Relaxed crystal structures

HfTi2N3 (Immm), relaxed in PBEsol:
{"group": "Immm", "cell": {"a": 3.055, "b": 4.324, "c": 9.157}, "sites": [["Hf", "2a", 0, 0, 0], ["Ti", "4i", 0, 0, 0.3299], ["N", "2d", 0.5, 0, 0.5], ["N", "4j", 0.5, 0, 0.1716]]}

Ti2NbBi (P4/mmm), relaxed in PBEsol:
{"group": "P4/mmm", "cell": {"a": 3.487, "c": 6.057}, "sites": [["Ti", "2g", 0, 0, 0.2323], ["Nb", "1c", 0.5, 0.5, 0], ["Bi", "1d", 0.5, 0.5, 0.5]]}

HfTi2N3 (C2/m), relaxed in r2SCAN:
{"group": "C2/m", "cell": {"a": 13.428, "b": 3.084, "c": 6.138, "beta": 103.45}, "sites": [["Hf", "4i", 0.1633, 0, 0.0878], ["Ti", "4i", 0.1589, 0, 0.5772], ["Ti", "4i", 0.4992, 0, 0.2651], ["N", "2a", 0, 0, 0], ["N", "2c", 0, 0, 0.5], ["N", "4i", 0.3327, 0, 0.6585], ["N", "4i", 0.3347, 0, 0.1713]]}
